Relaxed structures from a DFT study of these cases:
- Cl in place of one Cu atom 1.8 Å below the Cu(100) surface
- Cl in place of one Cu atom 3.6 Å below the Cu(100) surface
- Cl in place of one Cu atom 5.4 Å below the Cu(100) surface

They can include metastable forms, forms that only their symmetry keeps from distorting, and reference structures, such as a clean host or a free molecule. Many lattices were held, and may come from another functional. Learned potentials proposed many of the starting structures, and made any amorphous part.

A slab (1 Cl and 62 Cu atoms), relaxed in rev-vdW-DF2 with the first 18 atoms held:
63
Lattice="7.6515 0 0 0 7.6515 0 0 0 24.3" pbc="T T F"
Cu 1.275 1.275 5.5
Cu 3.826 1.275 5.5
Cu 6.376 1.275 5.5
Cu 1.275 3.826 5.5
Cu 3.826 3.826 5.5
Cu 6.376 3.826 5.5
Cu 1.275 6.376 5.5
Cu 3.826 6.376 5.5
Cu 6.376 6.376 5.5
Cu 0 0 7.303
Cu 2.55 0 7.303
Cu 5.101 0 7.303
Cu 0 2.55 7.303
Cu 2.55 2.55 7.303
Cu 5.101 2.55 7.303
Cu 0 5.101 7.303
Cu 2.55 5.101 7.303
Cu 5.101 5.101 7.303
Cu 1.274 1.273 9.109
Cu 3.826 1.275 9.107
Cu 6.375 1.277 9.11
Cu 1.276 3.825 9.111
Cu 3.828 3.827 9.111
Cu 6.373 3.826 9.11
Cu 1.275 6.378 9.109
Cu 3.823 6.376 9.111
Cu 6.377 6.374 9.105
Cu 2.549 0.002 10.92
Cu 5.098 2.55 10.92
Cu 0.003 2.555 10.922
Cu 2.546 2.553 10.911
Cu 0.005 5.096 10.916
Cu 2.544 5.097 10.922
Cu 5.103 5.103 10.914
Cu 5.102 7.649 10.917
Cu 7.648 7.649 10.914
Cu 1.268 1.274 12.72
Cu 3.818 1.28 12.717
Cu 6.377 1.276 12.721
Cu 3.825 3.831 12.719
Cu 6.374 3.825 12.722
Cu 1.274 6.375 12.723
Cu 3.822 6.373 12.721
Cu 6.382 6.368 12.724
Cu 1.279 3.82 12.755
Cu 2.558 0.002 14.531
Cu 2.559 2.539 14.527
Cu 5.097 2.538 14.53
Cu 7.622 2.528 14.546
Cu 2.571 5.126 14.547
Cu 5.123 5.129 14.535
Cu 7.635 5.112 14.543
Cu 5.102 7.647 14.492
Cu 7.618 7.625 14.536
Cu 6.386 1.239 16.33
Cu 1.253 1.27 16.255
Cu 3.766 1.332 16.324
Cu 1.278 3.82 16.263
Cu 3.83 3.846 16.255
Cu 6.372 3.815 16.252
Cu 1.281 6.377 16.251
Cu 3.859 6.362 16.33
Cl 5.008 0.09 17.887

A slab (1 Cl and 62 Cu atoms), relaxed in rev-vdW-DF2 with the first 18 atoms held:
63
Lattice="7.6515 0 0 0 7.6515 0 0 0 24.3" pbc="T T F"
Cu 1.275 1.275 5.5
Cu 3.826 1.275 5.5
Cu 6.376 1.275 5.5
Cu 1.275 3.826 5.5
Cu 3.826 3.826 5.5
Cu 6.376 3.826 5.5
Cu 1.275 6.376 5.5
Cu 3.826 6.376 5.5
Cu 6.376 6.376 5.5
Cu 0 0 7.303
Cu 2.55 0 7.303
Cu 5.101 0 7.303
Cu 0 2.55 7.303
Cu 2.55 2.55 7.303
Cu 5.101 2.55 7.303
Cu 0 5.101 7.303
Cu 2.55 5.101 7.303
Cu 5.101 5.101 7.303
Cu 1.272 1.273 9.107
Cu 3.825 1.276 9.108
Cu 6.378 1.275 9.107
Cu 1.274 3.826 9.105
Cu 3.827 3.828 9.107
Cu 6.376 3.824 9.108
Cu 1.276 6.376 9.108
Cu 3.826 6.374 9.107
Cu 6.374 6.377 9.103
Cu 2.554 0.003 10.917
Cu 5.096 0.005 10.912
Cu 0.002 2.549 10.915
Cu 2.553 2.546 10.905
Cu 5.098 2.544 10.916
Cu 2.549 5.099 10.914
Cu 5.104 5.103 10.908
Cu 7.649 5.102 10.913
Cu 7.648 7.648 10.91
Cu 1.274 1.268 12.711
Cu 3.82 1.279 12.747
Cu 6.376 1.274 12.714
Cu 1.28 3.819 12.708
Cu 3.831 3.826 12.709
Cu 6.373 3.823 12.712
Cu 1.276 6.376 12.713
Cu 3.825 6.373 12.713
Cu 6.368 6.381 12.717
Cu 0.002 2.558 14.519
Cu 2.539 2.56 14.514
Cu 5.125 2.57 14.533
Cu 2.539 5.097 14.519
Cu 5.127 5.122 14.523
Cu 7.646 5.103 14.483
Cu 2.528 7.622 14.534
Cu 5.112 7.637 14.53
Cu 7.626 7.621 14.523
Cu 1.271 1.253 16.24
Cu 3.82 1.279 16.248
Cu 6.377 1.282 16.236
Cu 3.845 3.828 16.241
Cu 3.815 6.372 16.237
Cu 1.331 3.766 16.309
Cu 6.359 3.858 16.314
Cu 1.238 6.389 16.316
Cl 0.087 5.008 17.864

A slab (1 Cl and 62 Cu atoms), relaxed in rev-vdW-DF2 with the first 18 atoms held:
63
Lattice="7.6515 0 0 0 7.6515 0 0 0 24.3" pbc="T T F"
Cu 1.275 1.275 5.5
Cu 3.826 1.275 5.5
Cu 6.376 1.275 5.5
Cu 1.275 3.826 5.5
Cu 3.826 3.826 5.5
Cu 6.376 3.826 5.5
Cu 1.275 6.376 5.5
Cu 3.826 6.376 5.5
Cu 6.376 6.376 5.5
Cu 0 0 7.303
Cu 2.55 0 7.303
Cu 5.101 0 7.303
Cu 0 2.55 7.303
Cu 2.55 2.55 7.303
Cu 5.101 2.55 7.303
Cu 0 5.101 7.303
Cu 2.55 5.101 7.303
Cu 5.101 5.101 7.303
Cu 1.277 1.277 9.112
Cu 3.826 1.275 9.114
Cu 6.375 1.277 9.112
Cu 1.275 3.826 9.114
Cu 3.826 3.826 9.112
Cu 6.377 3.826 9.114
Cu 1.277 6.374 9.112
Cu 3.826 6.377 9.114
Cu 6.375 6.374 9.112
Cu 0 0 10.916
Cu 2.554 0 10.927
Cu 5.097 0 10.927
Cu 0 2.554 10.927
Cu 2.558 2.557 10.923
Cu 5.094 2.557 10.923
Cu 0 5.097 10.927
Cu 2.558 5.094 10.923
Cu 5.094 5.094 10.923
Cu 1.321 1.321 12.698
Cu 6.331 1.321 12.698
Cu 1.321 6.331 12.698
Cu 6.331 6.331 12.698
Cu 3.826 1.276 12.768
Cu 1.276 3.826 12.768
Cu 3.826 3.826 12.761
Cu 6.376 3.826 12.768
Cu 3.826 6.376 12.768
Cl 0 0.001 14.42
Cu 2.591 0 14.612
Cu 5.06 0 14.612
Cu 0 2.592 14.612
Cu 2.554 2.554 14.598
Cu 5.098 2.554 14.598
Cu 0 5.061 14.612
Cu 2.554 5.098 14.598
Cu 5.098 5.098 14.598
Cu 3.826 1.28 16.372
Cu 1.28 3.826 16.371
Cu 3.826 3.826 16.36
Cu 6.371 3.826 16.372
Cu 3.826 6.372 16.371
Cu 1.322 1.322 16.454
Cu 6.33 1.322 16.454
Cu 1.322 6.33 16.454
Cu 6.33 6.33 16.454

A slab (1 Cl and 62 Cu atoms), relaxed in rev-vdW-DF2 with the first 18 atoms held:
63
Lattice="7.6515 0 0 0 7.6515 0 0 0 24.3" pbc="T T F"
Cu 1.275 1.275 5.5
Cu 3.826 1.275 5.5
Cu 6.376 1.275 5.5
Cu 1.275 3.826 5.5
Cu 3.826 3.826 5.5
Cu 6.376 3.826 5.5
Cu 1.275 6.376 5.5
Cu 3.826 6.376 5.5
Cu 6.376 6.376 5.5
Cu 0 0 7.303
Cu 2.55 0 7.303
Cu 5.101 0 7.303
Cu 0 2.55 7.303
Cu 2.55 2.55 7.303
Cu 5.101 2.55 7.303
Cu 0 5.101 7.303
Cu 2.55 5.101 7.303
Cu 5.101 5.101 7.303
Cu 1.277 1.277 9.106
Cu 3.826 1.274 9.111
Cu 6.374 1.277 9.106
Cu 1.274 3.826 9.111
Cu 3.826 3.826 9.109
Cu 6.377 3.826 9.111
Cu 1.277 6.374 9.106
Cu 3.826 6.377 9.111
Cu 6.375 6.375 9.106
Cu 0 0 10.919
Cu 2.544 0 10.917
Cu 5.107 0 10.917
Cu 0 2.544 10.917
Cu 2.552 2.552 10.917
Cu 5.099 2.552 10.917
Cu 0 5.107 10.917
Cu 2.552 5.1 10.917
Cu 5.1 5.1 10.917
Cu 1.261 1.261 12.727
Cu 3.826 1.269 12.71
Cu 6.391 1.261 12.727
Cu 1.269 3.826 12.71
Cu 3.826 3.826 12.743
Cu 6.383 3.826 12.71
Cu 1.261 6.391 12.727
Cu 3.826 6.383 12.71
Cu 6.391 6.391 12.727
Cu 2.508 0 14.5
Cu 5.144 0 14.5
Cu 0 2.507 14.5
Cu 2.534 2.534 14.506
Cu 5.117 2.534 14.506
Cu 0 5.144 14.5
Cu 2.534 5.118 14.506
Cu 5.118 5.118 14.506
Cu 3.825 1.265 16.221
Cu 1.264 3.825 16.221
Cu 3.826 3.826 16.239
Cu 6.387 3.826 16.221
Cu 3.826 6.387 16.221
Cu 1.308 1.308 16.272
Cu 6.343 1.309 16.272
Cu 1.309 6.342 16.272
Cu 6.343 6.343 16.272
Cl 0 7.65 17.838

A slab (1 Cl and 62 Cu atoms), relaxed in rev-vdW-DF2 with the first 18 atoms held:
63
Lattice="7.6515 0 0 0 7.6515 0 0 0 24.3" pbc="T T F"
Cu 1.275 1.275 5.5
Cu 3.826 1.275 5.5
Cu 6.376 1.275 5.5
Cu 1.275 3.826 5.5
Cu 3.826 3.826 5.5
Cu 6.376 3.826 5.5
Cu 1.275 6.376 5.5
Cu 3.826 6.376 5.5
Cu 6.376 6.376 5.5
Cu 0 0 7.303
Cu 2.55 0 7.303
Cu 5.101 0 7.303
Cu 0 2.55 7.303
Cu 2.55 2.55 7.303
Cu 5.101 2.55 7.303
Cu 0 5.101 7.303
Cu 2.55 5.101 7.303
Cu 5.101 5.101 7.303
Cu 1.277 1.277 9.113
Cu 3.832 1.277 9.114
Cu 6.372 1.277 9.113
Cu 1.277 3.832 9.114
Cu 3.836 3.836 9.112
Cu 6.368 3.836 9.112
Cu 1.276 6.372 9.113
Cu 3.836 6.368 9.112
Cu 6.368 6.368 9.111
Cu 2.604 2.604 10.892
Cu 7.603 2.604 10.89
Cu 5.102 5.103 10.944
Cu 2.604 7.603 10.89
Cu 7.602 7.603 10.889
Cu 5.103 -0.001 10.953
Cu 5.103 2.553 10.954
Cu 2.553 5.104 10.954
Cu 7.651 5.104 10.953
Cl 1.275 1.276 12.601
Cu 3.877 1.277 12.802
Cu 6.33 1.277 12.801
Cu 3.834 3.835 12.785
Cu 6.37 3.835 12.785
Cu 1.277 3.878 12.802
Cu 1.277 6.332 12.801
Cu 3.834 6.371 12.785
Cu 6.37 6.371 12.785
Cu 5.103 2.564 14.621
Cu 2.563 5.105 14.621
Cu 5.102 5.103 14.621
Cu 7.639 5.104 14.621
Cu 5.103 7.64 14.622
Cu 2.587 2.588 14.668
Cu 7.619 2.588 14.669
Cu 2.587 7.62 14.669
Cu 7.618 7.619 14.67
Cu 1.278 1.279 16.349
Cu 3.844 1.278 16.387
Cu 6.362 1.277 16.387
Cu 1.277 3.846 16.387
Cu 3.839 3.84 16.411
Cu 6.365 3.839 16.411
Cu 1.276 6.363 16.387
Cu 3.838 6.367 16.412
Cu 6.365 6.366 16.412

A slab (1 Cl and 62 Cu atoms), relaxed in rev-vdW-DF2 with the first 18 atoms held:
63
Lattice="7.6515 0 0 0 7.6515 0 0 0 24.3" pbc="T T F"
Cu 1.275 1.275 5.5
Cu 3.826 1.275 5.5
Cu 6.376 1.275 5.5
Cu 1.275 3.826 5.5
Cu 3.826 3.826 5.5
Cu 6.376 3.826 5.5
Cu 1.275 6.376 5.5
Cu 3.826 6.376 5.5
Cu 6.376 6.376 5.5
Cu 0 0 7.303
Cu 2.55 0 7.303
Cu 5.101 0 7.303
Cu 0 2.55 7.303
Cu 2.55 2.55 7.303
Cu 5.101 2.55 7.303
Cu 0 5.101 7.303
Cu 2.55 5.101 7.303
Cu 5.101 5.101 7.303
Cu 1.312 1.312 9.086
Cu 3.826 1.275 9.139
Cu 6.339 1.312 9.086
Cu 1.274 3.826 9.139
Cu 3.825 3.826 9.137
Cu 6.376 3.826 9.139
Cu 1.312 6.34 9.086
Cu 6.34 6.34 9.087
Cu 3.826 6.377 9.139
Cl 0 0.006 10.987
Cu 2.597 0 10.977
Cu 5.053 0 10.978
Cu -0.001 2.6 10.978
Cu 2.557 2.558 10.975
Cu 5.094 2.558 10.975
Cu 2.556 5.095 10.974
Cu 5.094 5.095 10.975
Cu 7.651 5.055 10.978
Cu 3.825 1.277 12.813
Cu 1.276 3.827 12.813
Cu 3.825 3.826 12.808
Cu 6.375 3.827 12.813
Cu 3.825 6.376 12.813
Cu 1.315 1.317 12.872
Cu 6.334 1.317 12.872
Cu 1.315 6.337 12.87
Cu 6.335 6.336 12.871
Cu 2.55 0.001 14.651
Cu 5.099 0.001 14.652
Cu 7.65 0.001 14.653
Cu 2.561 2.563 14.659
Cu 5.089 2.563 14.659
Cu 7.65 2.553 14.652
Cu 2.561 5.091 14.659
Cu 5.089 5.091 14.659
Cu 7.651 5.102 14.651
Cu 1.277 1.279 16.41
Cu 3.824 1.275 16.41
Cu 6.373 1.279 16.41
Cu 1.272 3.828 16.41
Cu 3.825 3.828 16.427
Cu 6.377 3.828 16.41
Cu 1.277 6.375 16.411
Cu 3.825 6.38 16.41
Cu 6.373 6.375 16.411
